Relaxed crystal structures

HfTiS6 (P-1), relaxed in rev-vdW-DF2:
{"group": "P-1", "cell": {"a": 5.04, "b": 6.999, "c": 8.88, "alpha": 90.02, "beta": 97.21, "gamma": 90.01}, "sites": [["Ti", "2i", 0.2159, 0.1226, 0.3453], ["Hf", "2i", 0.2162, 0.6265, 0.3462], ["S", "2i", 0.9683, 0.3656, 0.176], ["S", "2i", 0.9697, 0.8834, 0.173], ["S", "2i", 0.3802, 0.3662, 0.1708], ["S", "2i", 0.3817, 0.8839, 0.1707], ["S", "2i", 0.2617, 0.3667, 0.5516], ["S", "2i", 0.2621, 0.8839, 0.5533]]}

TiSeS2 (P21/m), relaxed in rev-vdW-DF2:
{"group": "P2_1/m", "cell": {"a": 4.995, "b": 3.449, "c": 9.025, "beta": 99.16}, "sites": [["Ti", "2e", 0.2072, 0.25, 0.3498], ["S", "2e", 0.0635, 0.25, 0.8031], ["Se", "2e", 0.6362, 0.25, 0.844], ["S", "2e", 0.7327, 0.25, 0.4521]]}

Hf2TiS6 (C2/m), relaxed in rev-vdW-DF2:
{"group": "C2/m", "cell": {"a": 18.433, "b": 3.551, "c": 5.786, "beta": 90.11}, "sites": [["Ti", "2a", 0, 0, 0], ["Hf", "4i", 0.3355, 0, 0.0011], ["S", "4i", 0.1067, 0, 0.25], ["S", "4i", 0.449, 0, 0.244], ["S", "4i", 0.7779, 0, 0.2541]]}

TiSnS4 (P2/m), relaxed in rev-vdW-DF2:
{"group": "P2/m", "cell": {"a": 6.295, "b": 3.544, "c": 5.669, "beta": 88.85}, "sites": [["Ti", "1a", 0, 0, 0], ["Sn", "1e", 0.5, 0.5, 0], ["S", "2m", 0.3152, 0, 0.2554], ["S", "2n", 0.8469, 0.5, 0.2481]]}

TiSnS3 (Pnma), relaxed in rev-vdW-DF2:
{"group": "Pnma", "cell": {"a": 8.886, "b": 3.564, "c": 13.425}, "sites": [["Ti", "4c", 0.1573, 0.25, 0.0472], ["Sn", "4c", 0.4628, 0.75, 0.1702], ["S", "4c", 0.9866, 0.75, 0.1059], ["S", "4c", 0.3227, 0.75, 0.9891], ["S", "4c", 0.2593, 0.25, 0.2143]]}

Li2TiS3 (C2/m), relaxed in rev-vdW-DF2:
{"group": "C2/m", "cell": {"a": 18.669, "b": 3.498, "c": 6.29, "beta": 108.46}, "sites": [["Li", "2a", 0, 0, 0], ["Li", "2d", 0, 0.5, 0.5], ["Li", "4i", 0.1687, 0, 0.4928], ["Ti", "4i", 0.3419, 0, -0.0193], ["S", "4i", 0.9082, 0, 0.2363], ["S", "4i", 0.5867, 0, 0.2478], ["S", "4i", 0.2465, 0, 0.2218]]}

Mg2TiS4 (Cmmm), relaxed in rev-vdW-DF2:
{"group": "Cmmm", "cell": {"a": 7.356, "b": 10.314, "c": 3.547}, "sites": [["Ti", "2a", 0, 0, 0], ["Mg", "4f", 0.25, 0.25, 0.5], ["S", "4h", 0.2314, 0, 0.5], ["S", "4i", 0, 0.2385, 0]]}

Y2TiS5 (Pbam), relaxed in rev-vdW-DF2:
{"group": "Pbam", "cell": {"a": 11.018, "b": 7.764, "c": 3.664}, "sites": [["Ti", "2a", 0, 0, 0], ["Y", "4h", 0.3203, 0.0294, 0.5], ["S", "2c", 0, 0.5, 0], ["S", "4g", 0.3101, 0.3286, 0], ["S", "4h", 0.0847, 0.1677, 0.5]]}

Sc2TiS5 (C2/m), relaxed in rev-vdW-DF2:
{"group": "C2/m", "cell": {"a": 12.435, "b": 3.555, "c": 9.055, "beta": 123.72}, "sites": [["Ti", "2a", 0, 0, 0], ["Sc", "4i", 0.413, 0, 0.6096], ["S", "4i", 0.5991, 0, 0.9283], ["S", "4i", 0.8117, 0, 0.6959], ["S", "2c", 0, 0, 0.5]]}

Lu2TiS5 (C2/m), relaxed in rev-vdW-DF2:
{"group": "C2/m", "cell": {"a": 12.964, "b": 3.661, "c": 9.487, "beta": 125.94}, "sites": [["Ti", "2a", 0, 0, 0], ["Lu", "4i", 0.417, 0, 0.6129], ["S", "4i", 0.6001, 0, 0.9441], ["S", "4i", 0.8154, 0, 0.696], ["S", "2c", 0, 0, 0.5]]}

Ca2TiS4 (Pbam), relaxed in r2SCAN+rVV10:
{"group": "Pbam", "cell": {"a": 6.929, "b": 11.335, "c": 3.778}, "sites": [["Ti", "2a", 0, 0, 0], ["Ca", "4h", 0.0953, 0.3184, 0.5], ["S", "4h", 0.226, 0.0489, 0.5], ["S", "4g", 0.382, 0.3018, 0]]}

Mg2TiS4 (Imma), relaxed in rev-vdW-DF2:
{"group": "Imma", "cell": {"a": 7.347, "b": 7.257, "c": 10.63}, "sites": [["Ti", "4a", 0, 0, 0], ["Mg", "4d", 0.25, 0.25, 0.75], ["Mg", "4e", 0, 0.25, 0.3641], ["S", "8h", 0, 0.9875, 0.227], ["S", "8i", 0.2294, 0.25, 0.9975]]}
